Relaxed crystal structures

LaNi5 (P6/mmm), relaxed in PBE:
{"group": "P6/mmm", "cell": {"a": 5.002, "c": 3.983}, "sites": [["La", "1a", 0, 0, 0], ["Ni", "2c", "1/3", "2/3", 0], ["Ni", "3g", 0.5, 0, 0.5]]}

LaCo5 (P6/mmm), relaxed in PBE:
{"group": "P6/mmm", "cell": {"a": 5.04, "c": 3.965}, "sites": [["La", "1a", 0, 0, 0], ["Co", "2c", "1/3", "2/3", 0], ["Co", "3g", 0.5, 0, 0.5]]}

YFe2Co3 (P6/mmm), relaxed in PBE:
{"group": "P6/mmm", "cell": {"a": 5.028, "c": 3.881}, "sites": [["Y", "1a", 0, 0, 0], ["Fe", "2c", "1/3", "2/3", 0], ["Co", "3g", 0.5, 0, 0.5]]}

CaCo5 (P6/mmm), relaxed in PBE:
{"group": "P6/mmm", "cell": {"a": 4.955, "c": 3.945}, "sites": [["Ca", "1a", 0, 0, 0], ["Co", "2c", "1/3", "2/3", 0], ["Co", "3g", 0.5, 0, 0.5]]}

YFe3Co2 (P6/mmm), relaxed in PBE:
{"group": "P6/mmm", "cell": {"a": 5.015, "c": 3.971}, "sites": [["Y", "1a", 0, 0, 0], ["Co", "2c", "1/3", "2/3", 0], ["Fe", "3g", 0.5, 0, 0.5]]}

YFe5 (P6/mmm), relaxed in PBE:
{"group": "P6/mmm", "cell": {"a": 5.002, "c": 3.934}, "sites": [["Y", "1a", 0, 0, 0], ["Fe", "2c", "1/3", "2/3", 0], ["Fe", "3g", 0.5, 0, 0.5]]}

LuFe3Co2 (P6/mmm), relaxed in PBE:
{"group": "P6/mmm", "cell": {"a": 4.944, "c": 3.985}, "sites": [["Lu", "1a", 0, 0, 0], ["Co", "2c", "1/3", "2/3", 0], ["Fe", "3g", 0.5, 0, 0.5]]}

LaFe3Co2 (P6/mmm), relaxed in PBE:
{"group": "P6/mmm", "cell": {"a": 5.153, "c": 3.983}, "sites": [["La", "1a", 0, 0, 0], ["Co", "2c", "1/3", "2/3", 0], ["Fe", "3g", 0.5, 0, 0.5]]}

YFe3Rh2 (P6/mmm), relaxed in PBE:
{"group": "P6/mmm", "cell": {"a": 5.07, "c": 4.237}, "sites": [["Y", "1a", 0, 0, 0], ["Rh", "2c", "1/3", "2/3", 0], ["Fe", "3g", 0.5, 0, 0.5]]}
